Relaxed crystal structures

Y4Mn3Al5 (P-6m2), relaxed in r2SCAN:
{"group": "P-6m2", "cell": {"a": 5.552, "c": 9.061}, "sites": [["Mn", "3j", 0.8304, 0.1696, 0], ["Al", "3k", 0.1697, 0.8303, 0.5], ["Al", "2g", 0, 0, 0.244], ["Y", "2h", "1/3", "2/3", 0.1811], ["Y", "2i", "2/3", "1/3", 0.3153]]}

MnIrAl (P4/mmm), relaxed in r2SCAN:
{"group": "P4/mmm", "cell": {"a": 4.098, "c": 9.936}, "sites": [["Mn", "2f", 0, 0.5, 0], ["Mn", "2g", 0, 0, 0.1694], ["Ir", "2h", 0.5, 0.5, 0.1892], ["Al", "4i", 0, 0.5, 0.3426], ["Ir", "1b", 0, 0, 0.5], ["Ir", "1d", 0.5, 0.5, 0.5]]}

Mn4Ir3Al4 (P4/mmm), relaxed in r2SCAN:
{"group": "P4/mmm", "cell": {"a": 4.036, "c": 9.846}, "sites": [["Mn", "2f", 0, 0.5, 0], ["Mn", "2g", 0, 0, 0.1778], ["Ir", "2h", 0.5, 0.5, 0.178], ["Al", "4i", 0, 0.5, 0.3505], ["Ir", "1b", 0, 0, 0.5]]}

Mn4Pt3Al4 (P4/mmm), relaxed in r2SCAN:
{"group": "P4/mmm", "cell": {"a": 4.084, "c": 9.977}, "sites": [["Mn", "2f", 0, 0.5, 0], ["Mn", "2g", 0, 0, 0.1763], ["Pt", "2h", 0.5, 0.5, 0.188], ["Al", "4i", 0, 0.5, 0.3517], ["Pt", "1b", 0, 0, 0.5]]}

MnRhAl (P4/mmm), relaxed in r2SCAN:
{"group": "P4/mmm", "cell": {"a": 4.103, "c": 9.842}, "sites": [["Mn", "2f", 0, 0.5, 0], ["Mn", "2g", 0, 0, 0.1691], ["Rh", "2h", 0.5, 0.5, 0.1898], ["Al", "4i", 0, 0.5, 0.3434], ["Rh", "1b", 0, 0, 0.5], ["Rh", "1d", 0.5, 0.5, 0.5]]}

MnIrAl (I4/mmm), relaxed in r2SCAN:
{"group": "I4/mmm", "cell": {"a": 4.083, "c": 19.995}, "sites": [["Mn", "4c", 0, 0.5, 0], ["Mn", "4e", 0, 0, 0.0847], ["Ir", "4e", 0, 0, 0.4067], ["Al", "8g", 0, 0.5, 0.1713], ["Ir", "4e", 0, 0, 0.249]]}

Mn2Ir3Al3 (P4/mmm), relaxed in r2SCAN:
{"group": "P4/mmm", "cell": {"a": 4.144, "c": 12.828}, "sites": [["Mn", "2f", 0, 0.5, 0], ["Mn", "2g", 0, 0, 0.1282], ["Ir", "2h", 0.5, 0.5, 0.1432], ["Al", "4i", 0, 0.5, 0.2593], ["Ir", "2g", 0, 0, 0.3793], ["Ir", "2h", 0.5, 0.5, 0.382], ["Al", "2e", 0, 0.5, 0.5]]}

Mn4Ir3Al4 (I4mm), relaxed in r2SCAN:
{"group": "I4mm", "cell": {"a": 4.057, "c": 19.616}, "sites": [["Mn", "4b", 0, 0.5, 0], ["Mn", "2a", 0, 0, 0.0881], ["Mn", "2a", 0, 0, 0.9158], ["Ir", "2a", 0, 0, 0.5923], ["Ir", "2a", 0, 0, 0.4054], ["Al", "4b", 0, 0.5, 0.1751], ["Al", "4b", 0, 0.5, 0.3249], ["Ir", "2a", 0, 0, 0.2503]]}

Mn3IrAl2 (Amm2), relaxed in r2SCAN:
{"group": "Amm2", "cell": {"a": 4.019, "b": 3.953, "c": 10.575}, "sites": [["Mn", "2a", 0, 0, 0.5027], ["Mn", "2b", 0.5, 0, 0], ["Mn", "2a", 0, 0, 0.1606], ["Ir", "2b", 0.5, 0, 0.6758], ["Al", "2a", 0, 0, 0.8304], ["Al", "2b", 0.5, 0, 0.3283]]}

Mn2Ir4Al3 (I4/mmm), relaxed in r2SCAN:
{"group": "I4/mmm", "cell": {"a": 2.997, "c": 27.314}, "sites": [["Mn", "4e", 0, 0, 0.2227], ["Ir", "4e", 0, 0, 0.3358], ["Ir", "4e", 0, 0, 0.4455], ["Al", "4e", 0, 0, 0.1113], ["Al", "2a", 0, 0, 0]]}

Mn2Ni4Al3 (I4/mmm), relaxed in r2SCAN:
{"group": "I4/mmm", "cell": {"a": 2.839, "c": 27.274}, "sites": [["Mn", "4e", 0, 0, 0.2167], ["Ni", "4e", 0, 0, 0.3409], ["Ni", "4e", 0, 0, 0.4472], ["Al", "4e", 0, 0, 0.1062], ["Al", "2a", 0, 0, 0]]}

Mn3Ir5Al4 (P4mm), relaxed in r2SCAN:
{"group": "P4mm", "cell": {"a": 4.24, "c": 9.136}, "sites": [["Mn", "2c", 0.5, 0, 0], ["Mn", "1a", 0, 0, 0.1567], ["Ir", "1b", 0.5, 0.5, 0.1741], ["Al", "2c", 0.5, 0, 0.3359], ["Ir", "1a", 0, 0, 0.4948], ["Ir", "1b", 0.5, 0.5, 0.4995], ["Al", "2c", 0.5, 0, 0.6679], ["Ir", "1a", 0, 0, 0.8265], ["Ir", "1b", 0.5, 0.5, 0.8255]]}

Mn3Ir7Al6 (P4mm), relaxed in r2SCAN:
{"group": "P4mm", "cell": {"a": 4.226, "c": 12.195}, "sites": [["Mn", "2c", 0.5, 0, 0], ["Mn", "1a", 0, 0, 0.1182], ["Ir", "1b", 0.5, 0.5, 0.1321], ["Al", "2c", 0.5, 0, 0.2528], ["Ir", "1a", 0, 0, 0.3748], ["Ir", "1b", 0.5, 0.5, 0.3777], ["Al", "2c", 0.5, 0, 0.501], ["Ir", "1a", 0, 0, 0.6225], ["Ir", "1b", 0.5, 0.5, 0.6223], ["Al", "2c", 0.5, 0, 0.7501], ["Ir", "1a", 0, 0, 0.8691], ["Ir", "1b", 0.5, 0.5, 0.8685]]}
